Relaxed structures: In0.75Ga0.25As/AlAs0.5Sb0.5 on In0.625Al0.375As(001)

Each layer is strained to the substrate's lattice, and an alloy is one quasirandom cell.

Bulk AlAs0.5Sb0.5, strained in its (001) plane (AlAs0.5Sb0.5), relaxed in r2SCAN+rVV10:
{"group": "C2", "cell": {"a": 11.856, "b": 11.856, "c": 11.78, "beta": 90.0}, "sites": [["Al", "2a", 0, 0.2483, 0], ["Al", "2a", 0, 0.7645, 0], ["Al", "2b", 0, 0.2365, 0.5], ["Al", "2b", 0, 0.7498, 0.5], ["Al", "4c", 0.0055, 0.0069, 0.7599], ["Al", "4c", 0.0078, 0.4919, 0.7604], ["Al", "4c", 0.236, 0.2499, 0.7508], ["Al", "4c", 0.2419, 0.0073, 0.5102], ["Al", "4c", 0.2433, 0.994, 0.0082], ["Al", "4c", 0.2493, 0.2505, 0.2307], ["As", "4c", 0.1194, 0.1253, 0.6307], ["As", "4c", 0.1212, 0.1248, 0.1198], ["As", "4c", 0.1251, 0.8799, 0.8797], ["As", "4c", 0.1257, 0.37, 0.8813], ["Sb", "4c", 0.1251, 0.3712, 0.3706], ["Sb", "4c", 0.1256, 0.8789, 0.37], ["Sb", "4c", 0.1282, 0.6252, 0.1206], ["Sb", "4c", 0.13, 0.6247, 0.63]]}

A superlattice of the two layers (24 Al, 38 As, 5 Ga, 19 In and 10 Sb atoms), relaxed in r2SCAN:
96
Lattice="8.3835 0 0 0 8.3835 0 0 0 35.7642" pbc="T T T"
In 0.01 4.189 0.648
In 8.365 0.006 0.683
In 4.212 0.073 0.699
Ga 4.19 4.119 0.666
As 2.206 4.182 2.137
As 6.186 4.174 2.118
As 2.105 8.379 2.232
As 6.282 0.008 2.259
In 6.224 6.249 3.747
In 2.146 2.112 3.759
In 6.243 2.128 3.767
In 2.171 6.261 3.778
As 0.003 2.109 5.24
As 8.37 6.272 5.241
As 4.195 2.098 5.416
As 4.221 6.281 5.456
Ga 4.214 0.021 6.809
In 8.36 0.009 6.795
Ga 4.214 4.168 6.805
In 8.362 4.182 6.8
As 2.196 4.191 8.196
As 2.203 8.38 8.222
As 6.178 0.094 8.316
As 6.188 4.101 8.291
In 2.149 2.113 9.771
Ga 6.222 2.116 9.773
In 2.164 6.267 9.774
In 6.228 6.274 9.782
As 8.283 2.101 11.152
As 0.008 6.287 11.249
As 4.282 2.188 11.326
As 4.192 6.187 11.422
In 4.197 0.018 12.825
In 8.375 0.028 12.77
Ga 4.217 4.168 12.831
In 8.365 4.167 12.782
As 2.186 4.167 14.257
As 6.202 4.189 14.298
As 2.081 0.015 14.358
As 6.3 8.38 14.35
In 2.122 2.12 15.906
In 6.259 2.094 15.881
In 2.108 6.256 15.878
In 6.279 6.284 15.891
As 8.368 2.097 17.44
As 4.205 2.085 17.515
As 4.198 6.298 17.494
As 8.38 6.281 17.469
Al 8.378 0.017 18.803
Al 4.284 4.197 18.814
Al 8.3 4.17 18.773
Al 4.195 8.377 18.862
As 2.071 0.019 20.205
As 6.309 0.009 20.198
As 6.309 4.176 20.231
Sb 2.082 4.182 20.279
Al 6.3 2.078 21.61
Al 6.369 6.297 21.553
Al 2.088 1.97 21.73
Al 1.991 6.424 21.675
As 4.232 2.041 23.035
As 8.346 2.057 23.043
Sb 4.219 6.32 23.104
As 8.333 6.332 23.058
Al 8.37 4.187 24.36
Al 8.276 0.013 24.475
Al 4.195 4.046 24.478
Al 4.312 0.126 24.595
Sb 2.064 0.041 26.013
As 6.335 0.055 26.004
Sb 2.05 4.143 26.013
Sb 6.324 4.16 26.023
Al 6.296 6.425 27.425
Al 6.402 1.98 27.55
Al 2.096 6.288 27.549
Al 1.96 2.086 27.673
As 8.328 2.038 29.097
Sb 4.223 2.059 29.072
Sb 4.24 6.337 29.08
Sb 8.342 6.329 29.088
Al 8.256 4.071 30.489
Al 4.338 4.191 30.605
Al 4.196 0.015 30.736
Al 8.372 0.107 30.652
Sb 2.064 4.167 31.971
As 6.34 4.154 32.044
As 6.307 0.04 32.078
As 2.072 0.055 32.064
Al 6.398 6.28 33.367
Al 1.975 6.376 33.424
Al 2.109 2.042 33.55
Al 6.286 2.108 33.493
As 8.377 2.082 34.841
Sb 4.2 6.213 34.847
As 8.364 6.307 34.838
As 4.208 2.175 34.896
